Relaxed point defects in NiCo2Ga3 (P-3m1)

Each is one defect in a periodic cell, named by the atoms that it adds and removes. Nearby atoms may have rearranged, and its site needn't be the most stable one. Unless it was free, the lattice is the bulk crystal's, which may come from another functional.

One Ni vacancy (Co24Ga36Ni11, net moment 21.4 μB), relaxed in r2SCAN:
71
Lattice="8.1204 0 -4.9689 -4.0602 7.0324 -4.9689 4.0602 7.0324 4.9689" pbc="T T T"
Ga 4.06 7.032 -7.548
Co 4.057 4.714 -6.645
Co 2.054 8.194 -6.645
Co 6.07 8.189 -6.645
Ga 2.024 5.864 -5.807
Ga 6.09 5.853 -5.807
Ga 4.067 9.38 -5.807
Ni 2.03 3.516 -4.969
Ni 6.109 3.491 -4.966
Ni -0.031 7.028 -4.966
Ni 4.06 7.032 -4.992
Ni 6.102 10.578 -4.966
Ga 6.16 1.134 -4.156
Ga -2.098 8.163 -4.156
Ga 8.118 11.8 -4.156
Ga 0.005 4.673 -4.12
Ga 4.068 4.686 -4.136
Ga 8.131 4.7 -4.12
Ga 2.024 8.198 -4.136
Ga 6.088 8.213 -4.136
Ga 4.045 11.724 -4.12
Co 4.078 2.338 -3.335
Co 8.124 2.382 -3.303
Co -1.999 5.839 -3.303
Co 2.034 5.856 -3.323
Co 6.092 5.866 -3.323
Co -0.014 9.364 -3.335
Co 4.054 9.375 -3.323
Co 8.116 9.395 -3.335
Co 6.056 12.877 -3.303
Ga 4.06 0 -2.484
Ga -2.03 3.516 -2.484
Ga 2.036 3.518 -2.486
Ga 6.092 3.522 -2.483
Ga 0.004 7.028 -2.483
Ga 4.06 7.032 -2.484
Ga 8.116 7.037 -2.486
Ga 2.029 10.543 -2.486
Ga 6.085 10.547 -2.483
Co 2.064 1.188 -1.666
Co 10.12 8.226 -1.666
Co -0.003 11.683 -1.666
Co 0.004 4.67 -1.634
Co 4.066 4.689 -1.646
Co 8.135 4.701 -1.634
Co 2.028 8.199 -1.646
Co 6.086 8.209 -1.646
Co 4.042 11.727 -1.634
Ga 0.002 2.265 -0.813
Ga 4.075 2.341 -0.848
Ga 2.032 5.852 -0.833
Ga 6.096 5.866 -0.833
Ga 10.218 5.902 -0.813
Ga -0.011 9.365 -0.848
Ga 4.052 9.379 -0.833
Ga 8.116 9.391 -0.848
Ga 1.96 12.931 -0.813
Ni 2.018 3.487 -0.003
Ni 6.09 3.516 0
Ni 0 7.032 0
Ni 4.06 7.032 0.023
Ni 8.151 7.036 -0.003
Ni 2.011 10.573 -0.003
Ga 4.054 4.685 0.838
Ga 2.03 8.212 0.838
Ga 6.097 8.201 0.838
Co 2.051 5.876 1.676
Co 6.067 5.87 1.676
Co 4.063 9.351 1.676
Ga 2.03 3.516 2.484
Ga 4.06 7.032 2.579
